Relaxed structures from a DFT study of the gas-phase abstraction RuOF4 + CH3 → RuOF3 + CH3F

They can include metastable forms and fragments. Learned potentials proposed many of the starting structures.

A free molecule (3 F, 1 O and 1 Ru atoms, doublet), relaxed in ωB97X-D3(BJ):
5
pbc="F F F"
Ru 0.026 0.246 -0.062
F 1.677 -0.269 0.55
F -0.824 -1.068 0.914
F -0.308 -0.62 -1.644
O -0.571 1.71 0.242

The products' complex (1 C, 4 F, 3 H, 1 O and 1 Ru atoms, doublet), relaxed in ωB97X-D3(BJ):
10
pbc="F F F"
Ru -0.767 0.87 0.874
F -1.666 0.711 -0.726
F -2.378 1.016 1.776
F -0.389 -0.689 1.78
F 1.053 0.339 -0.35
O 0.022 2.243 1.237
C 1.032 -0.913 -1.032
H 0.17 -0.9 -1.71
H 1.981 -0.982 -1.579
H 0.943 -1.697 -0.269

The reactants' complex (1 C, 4 F, 3 H, 1 O and 1 Ru atoms, doublet), relaxed in ωB97X-D3(BJ):
10
pbc="F F F"
Ru -0.336 0.633 -0.995
F -0.428 -1.146 -1.452
F 0.075 1.864 0.308
F -1.847 0.302 0.001
F 1.484 0.414 -1.142
O -0.805 1.455 -2.265
C 0.444 -0.842 1.325
H -0.117 -1.742 1.065
H 0.016 -0.138 2.041
H 1.514 -0.801 1.113
